Relaxed structures from a DFT study of N on O's site next to interstitial H in HfO2 (P21/c)

They can include metastable forms and reference structures, such as a clean host or a free molecule. Learned potentials proposed many of the starting structures, and made any amorphous part.

A periodic cell (HHf48NO95, charge +2), relaxed in HSE06:
145
Lattice="-4.2489 10.3633 -5.2169 4.2489 10.3633 5.2169 11.0918 -5.1816 -5.2374" pbc="T T T"
Hf 7.604 5.238 -9.016
O 6.344 6.503 -7.933
O 6.637 9.038 -7.761
O 6.684 3.857 -7.741
O 8.482 11.235 -7.059
O 8.457 0.818 -7.025
O 3.395 6.072 -7.045
Hf 5.053 10.16 -6.762
Hf 5.081 4.96 -6.733
Hf 7.308 2.346 -6.315
Hf 2.19 7.565 -6.31
Hf 7.212 7.651 -6.294
O 9.095 3.318 -6.104
O 9.039 8.618 -6.074
O 9.052 -1.738 -6.038
O 3.892 3.469 -6.031
O 3.907 8.653 -6.022
O -1.254 8.711 -5.938
N 8.257 5.865 -5.808
O 10.913 -3.949 -5.371
O 10.859 11.617 -5.364
O 5.725 1.222 -5.339
O 10.869 1.232 -5.346
O 0.593 6.481 -5.321
O 5.681 6.475 -5.318
O 10.912 6.466 -5.321
O 0.598 11.644 -5.308
O 5.724 11.602 -5.345
O 6.176 3.861 -5.147
O 1.088 9.126 -5.099
O 6.224 9.084 -5.106
O 8.242 6.764 -4.606
O 8.033 1.705 -4.432
O 2.915 6.904 -4.422
O 8.038 12.049 -4.449
O 2.914 12.095 -4.426
Hf 9.752 -2.367 -4.165
Hf 9.761 2.769 -4.157
Hf 9.882 8.046 -4.159
Hf 9.715 13.117 -4.167
Hf 4.629 2.786 -4.139
Hf -0.477 8.037 -4.094
Hf 4.626 7.968 -4.117
O -2.28 12.221 -4.122
Hf -0.318 13.21 -4.117
Hf 4.646 13.173 -4.143
Hf 6.902 5.32 -3.822
H -2.697 13.027 -3.777
Hf 6.849 0.204 -3.711
Hf 11.996 0.242 -3.725
Hf 1.748 5.411 -3.708
Hf 12.005 5.406 -3.704
Hf 1.753 10.578 -3.675
Hf 6.857 10.567 -3.697
Hf 12.011 10.6 -3.712
Hf 6.879 15.748 -3.71
O 8.578 -0.882 -3.435
O 3.455 4.29 -3.409
O 8.595 4.259 -3.436
O 8.563 9.409 -3.432
O 3.461 9.497 -3.412
O 3.486 14.678 -3.407
O 8.628 14.68 -3.421
O -1.706 9.681 -3.297
O 5.316 6.487 -2.75
O 5.289 1.328 -2.716
O 10.417 1.331 -2.742
O 0.184 6.523 -2.721
O 10.442 6.542 -2.743
O 0.169 11.719 -2.68
O 5.306 11.694 -2.735
O 10.414 11.7 -2.742
O 5.327 16.878 -2.73
O 5.782 -1.33 -2.499
O 0.677 3.846 -2.508
O 5.804 3.848 -2.541
O 10.902 3.856 -2.518
O 0.635 9.039 -2.489
O 5.778 9.019 -2.509
O 10.923 9.045 -2.524
O 0.703 14.228 -2.521
O 5.8 14.211 -2.512
O 7.675 6.121 -1.958
O 7.612 0.881 -1.831
O 2.499 6.047 -1.815
O 12.743 6.056 -1.83
O 2.505 11.235 -1.806
O 7.629 11.238 -1.845
O 2.532 16.456 -1.819
O 2.481 0.873 -1.742
Hf 4.223 4.968 -1.557
Hf 9.331 4.974 -1.561
Hf 4.215 -0.209 -1.512
Hf -0.897 4.975 -1.531
Hf 4.223 10.145 -1.526
Hf 9.328 10.134 -1.541
Hf -0.899 15.338 -1.547
Hf 4.242 15.344 -1.53
Hf -0.913 10.161 -1.372
Hf 1.312 2.418 -1.156
Hf 6.45 2.384 -1.109
Hf 11.529 2.378 -1.115
Hf 6.458 7.536 -1.134
Hf 1.329 7.558 -1.1
Hf 11.557 7.552 -1.1
Hf 1.363 12.744 -1.092
Hf 6.437 12.733 -1.102
Hf 1.336 17.914 -1.097
O 3.055 3.429 -0.77
O 8.149 3.488 -0.814
O 13.251 3.452 -0.832
O 3.042 8.641 -0.818
O 8.149 8.667 -0.793
O 3.059 13.842 -0.816
O 4.889 6.444 -0.139
O 10.007 6.428 -0.129
O 4.872 11.626 -0.126
O 0.275 3.894 0.118
O 5.389 3.95 0.088
O 10.471 3.91 0.098
O 0.23 9.122 0.119
O 5.359 9.111 0.103
O 10.478 9.083 0.095
O 0.266 14.312 0.097
O 5.365 14.309 0.094
O 0.19 19.433 0.077
O 7.223 6.87 0.74
O 2.075 6.91 0.791
O 12.336 6.871 0.776
O 2.089 12.1 0.805
O 7.176 12.058 0.793
O 2.041 17.341 0.851
Hf 3.803 7.981 1.061
Hf 8.905 7.989 1.073
Hf 3.798 13.175 1.061
Hf 6.041 5.423 1.508
Hf 6.003 10.561 1.52
O 2.608 4.283 1.791
O 2.624 9.495 1.788
O 7.705 9.462 1.845
O 2.636 14.703 1.786
O 4.452 6.508 2.476
O 4.451 11.704 2.477
O 4.923 9.019 2.717
Hf 3.339 10.134 3.659

A periodic cell (HHf48NO95, charge +3, net moment 1 μB), relaxed in HSE06:
145
Lattice="-4.2489 10.3633 -5.2169 4.2489 10.3633 5.2169 11.0918 -5.1816 -5.2374" pbc="T T T"
Hf 7.585 5.142 -8.966
H 8.158 7.875 -8.582
O 6.269 6.464 -7.885
O 6.659 3.835 -7.729
O 6.65 9.03 -7.736
O 8.77 6.534 -7.373
O 8.483 11.248 -7.075
O 8.483 0.891 -7.049
O 3.378 6.07 -7.042
Hf 5.057 10.166 -6.764
Hf 5.042 4.964 -6.727
Hf 7.298 2.362 -6.298
Hf 2.189 7.575 -6.324
Hf 7.183 7.657 -6.205
O 8.975 3.6 -6.053
O 9.071 -1.737 -6.027
O 3.888 3.469 -6.004
O 3.913 8.648 -6.02
O -1.23 8.665 -6.004
O 8.952 8.709 -5.995
O 10.852 1.25 -5.359
O 10.855 6.418 -5.381
O 10.845 11.599 -5.352
O 5.741 1.25 -5.338
O 5.701 6.444 -5.301
O 0.611 6.467 -5.342
O 5.721 11.605 -5.349
O 0.615 11.654 -5.327
O 6.206 3.922 -5.123
O 1.098 9.125 -5.12
O 6.202 9.092 -5.1
O 8.117 6.758 -4.589
O 8.071 1.712 -4.462
O 8.024 12.034 -4.464
O 2.918 6.898 -4.418
O 2.935 12.093 -4.437
Hf 9.76 2.827 -4.159
Hf -0.468 7.98 -4.163
Hf 9.765 7.982 -4.163
Hf 9.686 13.092 -4.169
Hf 9.763 -2.374 -4.142
Hf 4.638 2.793 -4.134
Hf 4.613 7.968 -4.105
Hf -0.252 13.225 -4.102
Hf 4.663 13.175 -4.144
Hf 6.866 0.212 -3.722
Hf 11.991 0.246 -3.726
Hf 1.754 5.4 -3.717
Hf 6.863 5.373 -3.696
Hf 11.992 5.397 -3.717
Hf 1.802 10.58 -3.719
Hf 6.852 10.567 -3.678
Hf 11.972 10.572 -3.72
Hf 6.88 15.752 -3.718
O 8.593 -0.887 -3.435
O 3.438 4.262 -3.364
O 8.564 4.272 -3.397
O 8.547 9.42 -3.394
O 3.479 9.49 -3.411
O -1.666 9.592 -3.418
O 3.493 14.677 -3.416
O 8.612 14.658 -3.412
N -2.256 12.291 -3.33
O 10.413 1.344 -2.757
O 10.437 6.517 -2.751
O 5.308 1.329 -2.729
O 0.196 6.515 -2.737
O 5.283 6.485 -2.706
O 0.259 11.7 -2.736
O 5.301 11.692 -2.726
O 10.408 11.693 -2.735
O 5.327 16.881 -2.737
O 5.793 -1.324 -2.511
O 5.775 3.844 -2.504
O 0.651 3.86 -2.536
O 10.897 3.857 -2.536
O 0.662 9.016 -2.513
O 5.778 9.014 -2.499
O 10.904 9.032 -2.52
O 0.712 14.226 -2.502
O 5.807 14.207 -2.515
O 7.649 6.106 -1.869
O 7.623 0.882 -1.846
O 2.487 6.004 -1.796
O 12.76 6.069 -1.843
O 2.507 11.215 -1.804
O 7.629 11.252 -1.836
O 2.53 16.432 -1.814
O 2.475 0.886 -1.733
Hf 4.213 -0.201 -1.526
Hf -0.917 4.993 -1.538
Hf 4.208 4.952 -1.518
Hf 9.338 4.975 -1.543
Hf -0.76 10.111 -1.528
Hf 4.224 10.147 -1.513
Hf 9.329 10.133 -1.538
Hf -0.909 15.334 -1.521
Hf 4.247 15.335 -1.542
Hf 1.282 2.454 -1.225
Hf 6.468 2.381 -1.119
Hf 11.523 2.372 -1.128
Hf 1.353 7.529 -1.092
Hf 6.445 7.56 -1.091
Hf 11.565 7.558 -1.111
Hf 1.358 12.737 -1.086
Hf 6.432 12.731 -1.091
Hf 1.332 17.897 -1.103
O 8.16 3.48 -0.81
O 13.239 3.457 -0.831
O 3.054 8.623 -0.815
O 8.148 8.67 -0.78
O 3.051 13.833 -0.819
O 3.016 3.37 -0.681
O -0.001 1.241 -0.058
O 4.881 6.439 -0.113
O 10.019 6.445 -0.128
O 4.87 11.622 -0.115
O 0.301 3.881 0.127
O 10.476 3.919 0.089
O 5.403 3.96 0.093
O 0.258 9.092 0.087
O 5.356 9.111 0.118
O 10.491 9.098 0.092
O 0.221 14.265 0.102
O 5.354 14.303 0.093
O 0.171 19.403 0.083
O 2.082 6.892 0.787
O 7.21 6.905 0.782
O 12.367 6.851 0.763
O 2.066 12.085 0.79
O 7.175 12.069 0.807
O 2.047 17.293 0.812
Hf 3.771 13.176 1.049
Hf 3.803 7.976 1.077
Hf 8.915 8.002 1.078
Hf 6.053 5.437 1.523
Hf 6.006 10.566 1.527
O 2.644 4.3 1.798
O 2.614 9.483 1.807
O 7.719 9.494 1.83
O 2.6 14.684 1.799
O 4.454 6.512 2.496
O 4.427 11.709 2.48
O 4.919 9.028 2.724
Hf 3.338 10.125 3.659

A periodic cell (HHf48NO95, charge +1, net moment 1 μB), relaxed in HSE06:
145
Lattice="-4.2489 10.3633 -5.2169 4.2489 10.3633 5.2169 11.0918 -5.1816 -5.2374" pbc="T T T"
Hf 7.641 5.281 -8.893
O 6.141 6.497 -7.941
O 6.632 3.829 -7.711
O 6.681 9.01 -7.739
O 8.473 0.86 -7.032
O 3.353 6.046 -7.025
O 8.462 6.033 -7.032
O 8.478 11.232 -7.038
Hf 5.096 10.141 -6.756
Hf 5.057 4.963 -6.733
Hf 7.299 2.364 -6.299
Hf 7.288 7.548 -6.289
Hf 2.191 7.567 -6.313
O 9.025 8.628 -6.056
O 9.054 -1.734 -6.037
O 3.9 3.456 -6.013
O 9.023 3.457 -6.049
O -1.203 8.642 -6.025
O 3.919 8.637 -6.032
O 10.85 6.432 -5.351
O 10.944 -3.935 -5.345
O 5.734 1.249 -5.33
O 10.856 1.248 -5.348
O 5.728 6.429 -5.324
O 0.625 6.452 -5.336
O 0.618 11.647 -5.322
O 5.731 11.612 -5.343
O 10.846 11.61 -5.344
O 6.215 3.919 -5.11
O 1.105 9.123 -5.115
O 6.223 9.099 -5.118
O 8.051 1.718 -4.423
O 2.932 6.91 -4.416
O 8.045 6.898 -4.423
O 2.923 12.102 -4.416
O 8.031 12.073 -4.435
Hf 9.766 7.985 -4.152
Hf 9.731 13.137 -4.15
Hf 9.768 -2.382 -4.145
Hf 4.649 2.801 -4.13
Hf 9.766 2.81 -4.15
Hf -0.466 7.993 -4.142
Hf 4.651 7.986 -4.135
N -2.252 12.227 -4.05
Hf -0.305 13.235 -4.117
Hf 4.656 13.172 -4.14
Hf 6.876 0.209 -3.702
Hf 12.006 0.239 -3.716
Hf 1.762 5.412 -3.706
Hf 6.868 5.388 -3.695
Hf 11.986 5.395 -3.714
Hf 1.769 10.578 -3.695
Hf 6.865 10.571 -3.7
Hf 11.981 10.575 -3.714
Hf 6.873 15.758 -3.708
H -2.699 12.989 -3.541
O 8.606 -0.877 -3.428
O 3.467 4.305 -3.4
O 8.591 4.312 -3.427
O -1.645 9.528 -3.442
O 3.482 9.5 -3.423
O 8.592 9.491 -3.429
O 3.495 14.694 -3.427
O 8.591 14.667 -3.418
O 5.312 1.331 -2.72
O 10.424 1.333 -2.741
O 0.192 6.52 -2.726
O 5.297 6.51 -2.719
O 10.426 6.517 -2.737
O 0.204 11.722 -2.72
O 5.303 11.696 -2.729
O 10.417 11.692 -2.731
O 5.311 16.886 -2.733
O 5.791 -1.329 -2.505
O 5.782 3.843 -2.506
O 10.901 3.849 -2.518
O 0.672 3.852 -2.512
O 0.66 9.036 -2.506
O 5.786 9.026 -2.505
O 10.905 9.027 -2.515
O 0.714 14.232 -2.501
O 5.793 14.207 -2.505
O 7.625 0.859 -1.814
O 2.491 6.042 -1.798
O 7.614 6.051 -1.809
O 12.742 6.057 -1.826
O 2.499 11.226 -1.804
O 7.615 11.235 -1.816
O 2.515 16.425 -1.804
O 2.481 0.874 -1.739
Hf 4.219 -0.206 -1.519
Hf -0.904 4.982 -1.527
Hf 4.215 4.973 -1.529
Hf 9.337 4.972 -1.537
Hf 9.334 10.147 -1.538
Hf -0.894 10.15 -1.526
Hf 4.222 10.152 -1.527
Hf -0.896 15.336 -1.521
Hf 4.233 15.336 -1.532
Hf 1.3 2.427 -1.169
Hf 6.465 2.373 -1.108
Hf 11.539 2.376 -1.107
Hf 1.328 7.566 -1.089
Hf 6.444 7.563 -1.093
Hf 11.56 7.558 -1.103
Hf 1.333 12.738 -1.079
Hf 6.436 12.735 -1.089
Hf 1.327 17.919 -1.083
O 3.045 3.429 -0.768
O 8.175 3.452 -0.824
O 13.259 3.458 -0.824
O 3.05 8.641 -0.813
O 8.163 8.649 -0.808
O 3.051 13.825 -0.817
O 9.996 6.444 -0.125
O 4.874 6.453 -0.112
O 4.872 11.623 -0.117
O 0.286 3.904 0.117
O 10.471 3.926 0.098
O 5.403 3.968 0.084
O 0.24 9.107 0.107
O 5.359 9.118 0.113
O 10.484 9.105 0.099
O 0.241 14.284 0.108
O 5.355 14.3 0.105
O 0.209 19.434 0.114
O 2.064 6.929 0.805
O 7.19 6.93 0.8
O 12.316 6.888 0.782
O 2.067 12.088 0.799
O 7.171 12.088 0.819
O 2.061 17.276 0.813
Hf 3.795 7.992 1.082
Hf 8.912 8.002 1.079
Hf 3.78 13.176 1.061
Hf 6.038 5.436 1.525
Hf 6.006 10.574 1.528
O 2.673 4.37 1.785
O 2.621 9.503 1.805
O 7.731 9.512 1.813
O 2.618 14.685 1.801
O 4.454 6.533 2.504
O 4.443 11.715 2.485
O 4.925 9.041 2.727
Hf 3.35 10.139 3.691

A periodic cell (HHf48NO95), relaxed in HSE06:
145
Lattice="-4.2489 10.3633 -5.2169 4.2489 10.3633 5.2169 11.0918 -5.1816 -5.2374" pbc="T T T"
Hf 7.705 5.355 -8.915
O 6.155 6.507 -7.946
O 6.633 3.825 -7.719
O 6.672 9.014 -7.738
O 8.474 0.862 -7.035
O 3.36 6.044 -7.024
O 8.432 5.99 -6.979
O 8.477 11.23 -7.034
Hf 5.094 10.142 -6.757
Hf 5.08 4.962 -6.746
Hf 7.305 2.369 -6.311
Hf 7.298 7.543 -6.302
Hf 2.195 7.558 -6.308
O 9.031 8.623 -6.058
O 9.023 -1.724 -6.04
O 9.035 3.439 -6.046
O 3.912 3.452 -6.026
O -1.197 8.636 -6.024
O 3.917 8.638 -6.033
O 10.822 -3.936 -5.358
O 5.738 1.254 -5.336
O 10.856 1.264 -5.348
O 0.627 6.441 -5.331
O 5.73 6.433 -5.331
O 10.849 6.44 -5.347
O 0.624 11.631 -5.325
O 5.738 11.616 -5.341
O 10.85 11.616 -5.348
O 6.222 3.924 -5.115
O 1.109 9.115 -5.11
O 6.222 9.105 -5.118
O 8.047 1.723 -4.419
O 2.93 6.915 -4.414
O 8.036 6.921 -4.407
O 2.931 12.094 -4.417
O 8.04 12.086 -4.425
N -2.247 12.202 -4.289
Hf 9.762 -2.385 -4.156
Hf 9.768 2.808 -4.151
Hf 9.766 7.988 -4.15
Hf 4.655 2.808 -4.136
Hf -0.46 7.99 -4.133
Hf 4.653 7.989 -4.138
Hf -0.387 13.19 -4.136
Hf 4.655 13.17 -4.14
Hf 9.756 13.159 -4.147
Hf 6.877 0.213 -3.701
Hf 11.993 0.234 -3.717
Hf 1.761 5.401 -3.695
Hf 6.873 5.395 -3.703
Hf 11.986 5.399 -3.713
Hf 1.766 10.579 -3.689
Hf 6.871 10.577 -3.703
Hf 11.987 10.576 -3.712
H -2.708 12.928 -3.738
Hf 6.872 15.759 -3.703
O 8.599 -0.871 -3.426
O 3.49 4.33 -3.43
O 8.598 4.321 -3.434
O -1.636 9.504 -3.42
O 3.485 9.501 -3.418
O 8.596 9.502 -3.433
O 3.49 14.685 -3.423
O 8.591 14.676 -3.425
O 5.31 1.334 -2.722
O 10.422 1.333 -2.737
O 0.192 6.522 -2.72
O 5.311 6.523 -2.727
O 10.416 6.518 -2.738
O 0.213 11.706 -2.71
O 5.308 11.7 -2.728
O 10.418 11.689 -2.736
O 5.308 16.883 -2.728
O 5.793 -1.334 -2.503
O 5.794 3.846 -2.513
O 10.902 3.846 -2.514
O 0.675 3.859 -2.498
O 0.673 9.033 -2.501
O 5.792 9.031 -2.503
O 10.9 9.026 -2.514
O 0.692 14.22 -2.5
O 5.791 14.209 -2.501
O 2.493 0.855 -1.763
O 7.621 0.862 -1.81
O 7.611 6.043 -1.806
O 12.72 6.048 -1.822
O 2.502 6.054 -1.803
O 2.512 11.234 -1.802
O 7.614 11.231 -1.81
O 2.508 16.417 -1.805
Hf 4.226 -0.216 -1.521
Hf -0.893 4.97 -1.521
Hf 4.229 4.977 -1.534
Hf 9.336 4.969 -1.537
Hf 9.336 10.15 -1.537
Hf -0.903 10.154 -1.521
Hf 4.227 10.152 -1.525
Hf -0.894 15.332 -1.527
Hf 4.225 15.331 -1.527
Hf 1.342 2.387 -1.088
Hf 6.453 2.379 -1.099
Hf 11.55 2.378 -1.1
Hf 1.329 7.566 -1.089
Hf 6.445 7.561 -1.092
Hf 11.552 7.557 -1.101
Hf 1.332 12.74 -1.081
Hf 6.441 12.739 -1.087
Hf 1.328 17.92 -1.084
O 8.175 3.45 -0.824
O 3.085 3.455 -0.833
O 13.27 3.458 -0.821
O 3.053 8.644 -0.81
O 8.165 8.643 -0.814
O 3.052 13.825 -0.807
O 9.985 6.439 -0.124
O 4.875 6.451 -0.114
O 4.877 11.622 -0.114
O 0.237 3.941 0.11
O 10.471 3.926 0.101
O 5.401 3.952 0.088
O 0.24 9.114 0.11
O 5.362 9.115 0.112
O 10.472 9.109 0.101
O 0.242 14.289 0.11
O 5.359 14.292 0.11
O 0.237 19.456 0.115
O 2.065 6.926 0.808
O 7.187 6.917 0.801
O 12.288 6.907 0.794
O 2.069 12.089 0.806
O 7.179 12.091 0.816
O 2.068 17.269 0.809
Hf 3.792 7.994 1.084
Hf 8.908 7.994 1.079
Hf 3.792 13.172 1.086
Hf 6.021 5.413 1.52
Hf 6.007 10.579 1.53
O 2.648 4.358 1.783
O 2.617 9.503 1.8
O 7.733 9.504 1.806
O 2.614 14.677 1.805
O 4.448 6.525 2.499
O 4.445 11.701 2.493
O 4.924 9.033 2.723
Hf 3.351 10.151 3.696

A periodic cell (HHf48NO95, charge -1, net moment 1 μB), relaxed in HSE06:
145
Lattice="-4.2489 10.3633 -5.2169 4.2489 10.3633 5.2169 11.0918 -5.1816 -5.2374" pbc="T T T"
Hf 7.737 5.395 -8.931
O 6.151 6.455 -7.963
N 6.655 9.026 -7.76
O 6.655 3.83 -7.732
O 8.482 0.873 -7.051
O 3.364 6.042 -7.026
O 8.475 6.051 -7.042
O 8.502 11.258 -7.041
Hf 5.091 4.962 -6.755
Hf 5.122 10.119 -6.782
Hf 7.251 7.582 -6.354
Hf 7.311 2.371 -6.322
Hf 2.201 7.56 -6.311
O 9.021 -1.7 -6.029
O 3.911 3.455 -6.028
O 9.025 3.463 -6.044
O -1.198 8.643 -6.021
O 3.903 8.645 -6.02
O 8.998 8.679 -6.02
O 10.862 -3.926 -5.351
O 10.849 6.448 -5.36
O 10.859 11.62 -5.359
O 5.738 1.263 -5.348
O 10.837 1.252 -5.346
O 0.627 6.438 -5.337
O 5.722 6.44 -5.344
O 0.634 11.616 -5.335
O 5.756 11.616 -5.341
O 6.223 3.931 -5.119
O 1.109 9.103 -5.107
O 6.211 9.098 -5.087
O 8.05 1.727 -4.437
O 2.931 6.904 -4.416
O 8.047 6.909 -4.417
O -2.179 12.081 -4.422
O 2.949 12.078 -4.427
O 8.057 12.08 -4.432
Hf 9.768 13.168 -4.15
Hf 9.806 -2.35 -4.119
Hf 4.656 2.809 -4.141
Hf 9.772 2.811 -4.148
Hf -0.453 7.985 -4.131
Hf 4.654 7.987 -4.136
Hf 9.76 7.984 -4.145
Hf -0.472 13.168 -4.111
Hf 4.664 13.167 -4.149
Hf 6.875 0.224 -3.7
Hf 11.947 0.171 -3.689
Hf 1.763 5.396 -3.699
Hf 6.881 5.409 -3.711
Hf 11.987 5.405 -3.711
Hf 1.778 10.572 -3.705
Hf 6.874 10.579 -3.71
Hf 11.986 10.574 -3.719
Hf 6.885 15.768 -3.708
O 8.536 -0.888 -3.435
O 3.482 4.314 -3.419
O 8.595 4.315 -3.425
O -1.631 9.491 -3.414
O 3.487 9.486 -3.407
O 8.595 9.494 -3.422
O 3.489 14.676 -3.425
O 8.585 14.658 -3.419
O 5.288 1.336 -2.731
O 10.412 1.379 -2.728
O 0.196 6.509 -2.725
O 5.309 6.514 -2.727
O 10.424 6.522 -2.737
O 0.247 11.663 -2.732
O 5.312 11.695 -2.731
O 10.42 11.689 -2.745
O 5.312 16.879 -2.734
O 5.778 -1.335 -2.502
O 0.678 3.844 -2.523
O 5.791 3.845 -2.507
O 10.912 3.869 -2.512
O 0.677 9.017 -2.496
O 5.793 9.028 -2.494
O 10.905 9.03 -2.511
O 0.71 14.22 -2.498
O 5.791 14.204 -2.508
H -1.44 13.011 -2.219
O 2.499 0.858 -1.81
O 7.613 0.887 -1.837
O 2.502 6.042 -1.801
O 7.616 6.051 -1.813
O 12.737 6.066 -1.826
O 2.525 11.238 -1.808
O 7.619 11.234 -1.816
O 2.514 16.419 -1.813
Hf 4.223 -0.212 -1.528
Hf -0.888 4.964 -1.53
Hf 4.224 4.955 -1.52
Hf 9.339 4.97 -1.536
Hf -0.891 10.145 -1.528
Hf 4.229 10.145 -1.524
Hf 9.337 10.146 -1.537
Hf -0.885 15.35 -1.546
Hf 4.229 15.331 -1.537
Hf 1.331 2.379 -1.095
Hf 6.447 2.37 -1.097
Hf 11.557 2.376 -1.107
Hf 1.331 7.548 -1.071
Hf 6.439 7.555 -1.091
Hf 11.571 7.566 -1.083
Hf 1.336 12.739 -1.094
Hf 6.446 12.738 -1.095
Hf 1.337 17.924 -1.089
O 3.06 3.44 -0.819
O 8.166 3.465 -0.813
O 13.274 3.474 -0.817
O 3.05 8.641 -0.812
O 8.155 8.645 -0.814
O 3.053 13.827 -0.81
O 4.872 6.439 -0.116
O 9.988 6.441 -0.127
O 4.879 11.621 -0.118
O 0.263 3.927 0.054
O 5.365 3.928 0.108
O 10.475 3.93 0.098
O 0.237 9.12 0.111
O 5.354 9.107 0.112
O 10.457 9.111 0.097
O 0.237 14.288 0.105
O 5.362 14.291 0.099
O 0.246 19.467 0.115
O 7.188 6.901 0.793
O 12.298 6.902 0.797
O 2.043 6.952 0.814
O 2.071 12.09 0.796
O 7.183 12.085 0.799
O 2.074 17.262 0.8
Hf 3.769 7.984 1.083
Hf 8.904 7.989 1.075
Hf 3.794 13.172 1.075
Hf 6.013 5.393 1.513
Hf 6.009 10.575 1.52
O 2.68 4.433 1.724
O 2.621 9.515 1.803
O 7.724 9.49 1.798
O 2.612 14.67 1.799
O 4.46 6.528 2.496
O 4.444 11.702 2.49
O 4.921 9.034 2.725
Hf 3.36 10.155 3.698

A periodic cell (HHf48NO95, charge -2), relaxed in HSE06:
145
Lattice="-4.2489 10.3633 -5.2169 4.2489 10.3633 5.2169 11.0918 -5.1816 -5.2374" pbc="T T T"
Hf 7.737 5.399 -8.925
O 6.169 6.521 -7.957
O 6.652 9.022 -7.754
O 6.654 3.858 -7.724
O 8.488 0.864 -7.037
O 3.365 6.048 -7.027
O 8.474 6.038 -7.038
O 8.466 11.217 -7.028
Hf 5.086 4.965 -6.744
Hf 5.08 10.127 -6.741
Hf 7.304 2.372 -6.317
Hf 2.213 7.568 -6.295
Hf 7.3 7.565 -6.317
O 9.042 8.626 -6.065
O 9.025 -1.727 -6.043
O 3.91 3.469 -6.025
O 9.023 3.453 -6.043
O -1.21 8.644 -6.022
O 3.911 8.637 -6.033
O 10.847 6.442 -5.351
O 5.731 11.629 -5.354
O 10.852 11.631 -5.353
O 10.848 -3.923 -5.348
O 5.746 1.245 -5.347
O 10.833 1.242 -5.344
O 0.624 6.439 -5.335
O 5.764 6.422 -5.346
O 0.624 11.619 -5.344
O 6.246 9.108 -5.18
O 6.226 3.908 -5.118
O 1.101 9.097 -5.109
O 8.065 12.127 -4.453
O 8.044 1.715 -4.424
O 2.936 6.901 -4.399
O 8.068 6.916 -4.438
O -2.187 12.086 -4.413
O 2.912 12.127 -4.374
Hf 9.766 -2.376 -4.154
Hf 9.772 8.004 -4.154
Hf 9.769 13.178 -4.152
Hf 4.659 2.799 -4.143
Hf 9.767 2.8 -4.145
Hf -0.456 7.983 -4.135
Hf 4.697 7.972 -4.053
Hf -0.458 13.168 -4.137
Hf 4.66 13.173 -4.127
Hf 6.866 0.204 -3.704
Hf 11.973 0.206 -3.708
Hf 1.765 5.395 -3.701
Hf 6.893 5.402 -3.717
Hf 11.973 5.408 -3.698
Hf 1.789 10.571 -3.692
Hf 6.879 10.595 -3.738
Hf 11.989 10.582 -3.711
Hf 6.866 15.766 -3.701
O 3.546 9.558 -3.515
O 8.685 9.572 -3.485
O 8.592 -0.87 -3.428
O 3.468 4.29 -3.416
O 8.6 4.298 -3.424
O -1.641 9.489 -3.416
O 3.488 14.696 -3.426
O 8.599 14.69 -3.429
O 5.325 6.391 -2.752
O 5.302 1.314 -2.735
O 10.415 1.335 -2.736
O 0.185 6.498 -2.732
O 10.411 6.526 -2.732
O 0.153 11.709 -2.738
O 5.325 11.722 -2.733
O 10.446 11.722 -2.74
O 5.303 16.883 -2.733
O 6.106 9.052 -2.648
O 5.785 -1.337 -2.504
O 0.674 3.828 -2.508
O 5.789 3.805 -2.507
O 10.897 3.855 -2.506
O 0.664 9.003 -2.506
O 10.928 9.029 -2.505
O 0.674 14.216 -2.505
O 5.79 14.222 -2.501
O 2.497 0.867 -1.813
O 7.607 0.861 -1.802
O 2.486 6.025 -1.794
O 7.609 6.044 -1.828
O 12.715 6.047 -1.803
O 7.647 11.268 -1.842
O 2.498 16.42 -1.81
N 2.457 11.101 -1.701
Hf 4.332 9.981 -1.632
Hf 4.221 -0.221 -1.534
Hf -0.889 4.957 -1.537
Hf 4.226 4.962 -1.532
Hf 9.305 4.976 -1.534
Hf -0.894 10.15 -1.53
Hf 9.321 10.14 -1.55
Hf -0.893 15.336 -1.527
Hf 4.224 15.338 -1.534
Hf 1.33 2.37 -1.093
Hf 6.439 2.371 -1.09
Hf 11.553 2.384 -1.105
Hf 1.322 7.539 -1.069
Hf 6.334 7.592 -1.149
Hf 11.544 7.561 -1.096
H 2.025 10.383 -1.112
Hf 1.318 12.75 -1.092
Hf 6.433 12.718 -1.095
Hf 1.321 17.924 -1.094
O 3.046 3.444 -0.812
O 8.16 3.449 -0.81
O 13.282 3.463 -0.835
O 8.151 8.666 -0.819
O 3.049 13.818 -0.827
O 2.944 8.653 -0.733
O 4.813 6.418 -0.096
O 9.983 6.437 -0.123
O 4.913 11.608 -0.102
O 0.244 3.921 0.102
O 5.357 3.926 0.101
O 10.469 3.931 0.106
O 0.216 9.118 0.123
O 5.38 9.088 0.13
O 10.472 9.098 0.104
O 0.237 14.313 0.113
O 5.354 14.294 0.1
O 0.245 19.478 0.113
O 2.035 6.903 0.841
O 7.158 6.902 0.78
O 12.293 6.908 0.796
O 7.215 12.062 0.786
O 2.066 17.27 0.8
O 2.028 12.135 0.85
Hf 8.863 7.986 1.049
Hf 3.768 7.994 1.067
Hf 3.793 13.146 1.06
Hf 6.005 5.413 1.504
Hf 5.996 10.582 1.499
O 2.614 4.316 1.797
O 2.6 9.511 1.817
O 7.719 9.487 1.804
O 2.628 14.686 1.788
O 4.433 6.52 2.501
O 4.428 11.691 2.497
O 4.91 9.03 2.719
Hf 3.353 10.153 3.692
